Relaxed structures from a DFT study of gaseous IrOF; name: fluorooxoiridium

They can include metastable forms and fragments. An ion may have rearranged or come apart. Learned potentials proposed many of the starting structures.

The neutral form of IrOF (1 F, 1 Ir and 1 O atoms, singlet), relaxed in ωB97X-D3(BJ):
3
pbc="F F F"
Ir -0.034 -0.044 -0.013
O -0.982 -1.321 -0.398
F 1.015 1.365 0.411

The cation of IrOF (1 F, 1 Ir and 1 O atoms, charge +1, doublet), relaxed in ωB97X-D3(BJ):
3
pbc="F F F"
Ir 0.022 -0.097 0.037
O -0.996 -1.268 -0.401
F 0.974 1.365 0.364

The anion of IrOF (1 F, 1 Ir and 1 O atoms, charge -1, doublet), relaxed in ωB97X-D3(BJ):
3
pbc="F F F"
Ir -0.041 -0.055 -0.014
O -1.041 -1.383 -0.39
F 1.082 1.438 0.404
